Relaxed structures: In0.875Ga0.125As/In0.5625Al0.4375As on GaSb(001)

Each layer is strained to the substrate's lattice, and an alloy is one quasirandom cell.

A superlattice of the two layers (Al11As48Ga3In34), relaxed in r2SCAN:
96
Lattice="8.6394 0 0 0 8.6394 0 0 0 34.8128" pbc="T T T"
Ga 4.334 4.329 0.726
In 8.629 4.336 0.712
In 4.331 8.622 0.725
In 8.627 8.62 0.672
As 2.256 4.308 2.123
As 6.385 4.333 2.142
As 2.146 0.012 2.193
As 6.493 8.628 2.213
In 2.175 2.177 3.708
In 6.466 2.177 3.681
In 2.175 6.463 3.664
In 6.465 6.463 3.694
As 4.339 2.156 5.235
As 8.621 2.166 5.211
As 0.006 6.47 5.173
As 4.313 6.483 5.199
In 4.341 4.339 6.721
In 8.617 4.339 6.714
In 4.339 8.619 6.732
In 8.615 8.617 6.725
As 2.166 0 8.213
As 2.157 4.319 8.183
As 6.482 4.417 8.272
As 6.467 8.534 8.301
In 2.178 2.176 9.701
In 6.466 2.172 9.701
In 2.173 6.463 9.7
Ga 6.462 6.456 9.705
As 8.538 6.484 11.087
As 0.003 2.15 11.172
As 4.322 2.255 11.237
As 4.415 6.385 11.155
Ga 4.343 4.335 12.603
In 8.623 4.338 12.621
In 4.34 8.621 12.617
In 8.619 8.616 12.654
As 2.269 4.34 14.005
As 6.375 4.312 14.039
As 2.181 8.625 14.126
As 6.458 0.009 14.163
In 2.21 2.198 15.585
In 6.432 2.198 15.629
In 2.213 6.446 15.606
In 6.433 6.444 15.591
As 8.63 6.473 17.036
As 0.013 2.165 17.062
As 4.309 2.259 17.21
As 4.336 6.382 17.186
Al 4.334 4.335 18.579
In 8.622 4.332 18.551
In 4.337 8.627 18.614
In 8.621 8.624 18.572
As 2.252 4.414 19.933
As 6.386 4.317 20.005
As 2.149 8.55 20.091
As 6.489 0.008 20.162
In 2.172 2.214 21.419
Al 6.467 2.213 21.391
Al 2.173 6.43 21.37
Al 6.467 6.432 21.367
As 4.324 6.378 22.677
As 8.635 6.364 22.654
As 4.441 2.259 22.808
As 8.52 2.269 22.784
Al 4.356 4.357 24.131
Al 8.604 4.356 24.125
In 4.358 8.6 24.143
In 8.595 8.599 24.139
As 2.159 4.324 25.372
As 6.482 4.439 25.492
As 2.165 0.006 25.581
As 6.467 8.537 25.704
In 2.179 2.227 26.999
In 6.465 2.225 27.005
In 2.179 6.423 26.992
Al 6.467 6.429 26.997
As 4.435 6.357 28.429
As 8.53 6.463 28.359
As 0.002 2.166 28.485
As 4.321 2.276 28.553
Al 4.358 4.357 29.91
In 8.599 4.357 29.93
In 4.358 8.597 29.884
In 8.594 8.592 29.931
As 2.266 4.446 31.256
As 6.371 4.327 31.391
As 2.181 8.52 31.368
As 6.448 8.636 31.501
In 2.199 2.199 32.68
Al 6.438 2.197 32.731
Al 2.201 6.443 32.713
Al 6.441 6.446 32.739
As 0.007 6.459 33.947
As 8.548 2.176 34.017
As 4.315 6.381 34.088
As 4.409 2.254 34.155
